Relaxed structures from a DFT study of these cases:
- Ag in place of one Pd atom in the top plane of the Pd(111) surface
- Ag in place of one Pd atom 2.3 Å below the Pd(111) surface
- Ag in place of one Pd atom 4.5 Å below the Pd(111) surface

They can include metastable forms, forms that only their symmetry keeps from distorting, and reference structures, such as a clean host or a free molecule. Many lattices were held, and may come from another functional. Learned potentials proposed many of the starting structures, and made any amorphous part.

A slab (54 Pd atoms), relaxed in rev-vdW-DF2 with the first 18 atoms held:
54
Lattice="8.2915 0 0 -4.1457 7.1806 0 0 0 24.8" pbc="T T F"
Pd 0 1.596 5.5
Pd 2.764 1.596 5.5
Pd 5.528 1.596 5.5
Pd -1.382 3.989 5.5
Pd 1.382 3.989 5.5
Pd 4.146 3.989 5.5
Pd -2.764 6.383 5.5
Pd 0 6.383 5.5
Pd 2.764 6.383 5.5
Pd 1.382 0.798 7.757
Pd 4.146 0.798 7.757
Pd 6.91 0.798 7.757
Pd 0 3.191 7.757
Pd 2.764 3.191 7.757
Pd 5.528 3.191 7.757
Pd -1.382 5.585 7.757
Pd 1.382 5.585 7.757
Pd 4.146 5.585 7.757
Pd -0.001 0 10.002
Pd 2.763 0 10.002
Pd 5.527 0 10.002
Pd -1.383 2.394 10.002
Pd 1.381 2.394 10.002
Pd 4.145 2.394 10.002
Pd -2.765 4.787 10.002
Pd -0.001 4.788 10.002
Pd 2.763 4.787 10.002
Pd 0 1.597 12.254
Pd 2.764 1.597 12.254
Pd 5.528 1.597 12.254
Pd -1.382 3.991 12.254
Pd 1.382 3.991 12.254
Pd 4.146 3.991 12.254
Pd -2.764 6.384 12.254
Pd 0 6.384 12.254
Pd 2.764 6.384 12.254
Pd 1.384 0.802 14.5
Pd 4.147 0.802 14.5
Pd 6.911 0.802 14.5
Pd 0.002 3.195 14.5
Pd 2.766 3.195 14.5
Pd 5.529 3.195 14.5
Pd -1.38 5.589 14.5
Pd 1.384 5.589 14.5
Pd 4.147 5.589 14.5
Pd 0.003 0.007 16.761
Pd 2.767 0.007 16.761
Pd 5.531 0.007 16.761
Pd -1.379 2.401 16.761
Pd 1.385 2.401 16.761
Pd 4.149 2.401 16.761
Pd -2.761 4.794 16.761
Pd 0.003 4.794 16.761
Pd 2.767 4.795 16.761

A slab (1 Ag and 53 Pd atoms), relaxed in rev-vdW-DF2 with the first 18 atoms held:
54
Lattice="8.2915 0 0 -4.1457 7.1806 0 0 0 24.8" pbc="T T F"
Pd 0 1.596 5.5
Pd 2.764 1.596 5.5
Pd 5.528 1.596 5.5
Pd -1.382 3.989 5.5
Pd 1.382 3.989 5.5
Pd 4.146 3.989 5.5
Pd -2.764 6.383 5.5
Pd 0 6.383 5.5
Pd 2.764 6.383 5.5
Pd 1.382 0.798 7.757
Pd 4.146 0.798 7.757
Pd 6.91 0.798 7.757
Pd 0 3.191 7.757
Pd 2.764 3.191 7.757
Pd 5.528 3.191 7.757
Pd -1.382 5.585 7.757
Pd 1.382 5.585 7.757
Pd 4.146 5.585 7.757
Pd 2.763 0.001 10.003
Pd 5.527 0.001 10.002
Pd 8.291 0 9.999
Pd 1.382 2.392 10.002
Pd 4.145 2.393 10.01
Pd 6.908 2.392 10.003
Pd -0.001 4.787 9.993
Pd 2.765 4.786 10.002
Pd 5.525 4.786 10.002
Pd -1.383 3.989 12.246
Pd 1.382 3.989 12.246
Pd 0 6.383 12.246
Pd 0 1.594 12.25
Pd 2.765 1.597 12.266
Pd 5.526 1.597 12.266
Pd 4.146 3.987 12.266
Pd -2.766 6.383 12.25
Pd 2.765 6.383 12.25
Pd 1.382 0.798 14.497
Pd 4.146 0.805 14.526
Pd 6.909 0.798 14.497
Pd 0 3.194 14.487
Pd 2.77 3.188 14.526
Pd 5.522 3.188 14.526
Pd -1.38 5.584 14.487
Pd 1.38 5.584 14.487
Pd 4.146 5.585 14.497
Pd 0.001 0.001 16.751
Pd -1.367 2.393 16.755
Pd 1.368 2.394 16.754
Pd -2.757 4.8 16.755
Pd 0.001 4.788 16.752
Pd 2.758 4.8 16.755
Pd -1.39 7.169 16.755
Pd 1.391 7.169 16.755
Ag 4.146 2.394 16.936

A slab (1 Ag and 53 Pd atoms), relaxed in rev-vdW-DF2 with the first 18 atoms held:
54
Lattice="8.2915 0 0 -4.1457 7.1806 0 0 0 24.8" pbc="T T F"
Pd 0 1.596 5.5
Pd 2.764 1.596 5.5
Pd 5.528 1.596 5.5
Pd -1.382 3.989 5.5
Pd 1.382 3.989 5.5
Pd 4.146 3.989 5.5
Pd -2.764 6.383 5.5
Pd 0 6.383 5.5
Pd 2.764 6.383 5.5
Pd 1.382 0.798 7.757
Pd 4.146 0.798 7.757
Pd 6.91 0.798 7.757
Pd 0 3.191 7.757
Pd 2.764 3.191 7.757
Pd 5.528 3.191 7.757
Pd -1.382 5.585 7.757
Pd 1.382 5.585 7.757
Pd 4.146 5.585 7.757
Pd -0.001 0 10.005
Pd 2.762 -0.001 10.005
Pd 5.528 0 10.005
Pd -1.379 2.395 9.997
Pd 1.378 2.395 9.997
Pd 4.145 2.394 10.005
Pd -2.764 4.787 10.005
Pd 0 4.783 9.997
Pd 2.763 4.787 10.005
Pd 5.532 1.598 12.25
Pd -0.001 1.595 12.259
Pd 2.758 1.598 12.251
Pd -1.383 3.989 12.259
Pd 1.381 3.989 12.259
Pd 4.145 3.988 12.26
Pd -2.764 6.383 12.261
Pd -0.001 6.377 12.25
Pd 2.762 6.383 12.26
Pd 1.376 0.796 14.509
Ag 4.145 0.797 14.532
Pd 6.913 0.796 14.509
Pd -0.001 3.191 14.508
Pd 2.762 3.195 14.509
Pd 5.527 3.195 14.509
Pd -1.387 5.582 14.509
Pd 1.384 5.582 14.509
Pd 4.144 5.584 14.503
Pd 1.383 2.392 16.767
Pd 4.145 2.405 16.797
Pd 6.906 2.392 16.767
Pd -0.001 4.79 16.767
Pd 2.763 4.787 16.77
Pd 5.525 4.788 16.77
Pd -1.393 7.175 16.797
Pd 1.391 7.175 16.797
Pd 4.144 7.179 16.77

A slab (1 Ag and 53 Pd atoms), relaxed in rev-vdW-DF2 with the first 18 atoms held:
54
Lattice="8.2915 0 0 -4.1457 7.1806 0 0 0 24.8" pbc="T T F"
Pd 0 1.596 5.5
Pd 2.764 1.596 5.5
Pd 5.528 1.596 5.5
Pd -1.382 3.989 5.5
Pd 1.382 3.989 5.5
Pd 4.146 3.989 5.5
Pd -2.764 6.383 5.5
Pd 0 6.383 5.5
Pd 2.764 6.383 5.5
Pd 1.382 0.798 7.757
Pd 4.146 0.798 7.757
Pd 6.91 0.798 7.757
Pd 0 3.191 7.757
Pd 2.764 3.191 7.757
Pd 5.528 3.191 7.757
Pd -1.382 5.585 7.757
Pd 1.382 5.585 7.757
Pd 4.146 5.585 7.757
Pd 2.756 0.004 9.995
Pd 5.534 0.004 9.995
Pd 1.382 2.394 10.008
Pd 4.145 2.392 10.008
Pd 6.908 2.394 10.009
Pd -2.763 4.788 10.008
Pd -0.001 4.778 9.995
Pd 2.762 4.788 10.008
Pd 4.145 7.18 10.009
Pd -0.002 1.595 12.264
Pd 2.76 1.599 12.264
Pd 5.528 1.599 12.264
Pd -1.385 3.984 12.264
Pd 1.383 3.984 12.264
Pd 4.144 3.988 12.262
Pd -2.769 6.382 12.264
Ag -0.001 6.381 12.26
Pd 2.767 6.382 12.264
Pd 1.381 0.796 14.511
Pd 4.143 0.804 14.529
Pd 6.906 0.796 14.511
Pd -0.002 3.191 14.511
Pd 2.763 3.191 14.515
Pd 5.525 3.191 14.515
Pd -1.39 5.58 14.529
Pd 1.386 5.58 14.529
Pd 4.144 5.582 14.515
Pd 1.379 2.392 16.774
Pd 4.143 2.401 16.792
Pd 6.907 2.391 16.774
Pd -0.003 4.784 16.781
Pd 2.77 4.781 16.792
Pd 5.517 4.781 16.793
Pd -1.385 7.178 16.781
Pd 1.379 7.178 16.78
Pd 4.143 7.179 16.774
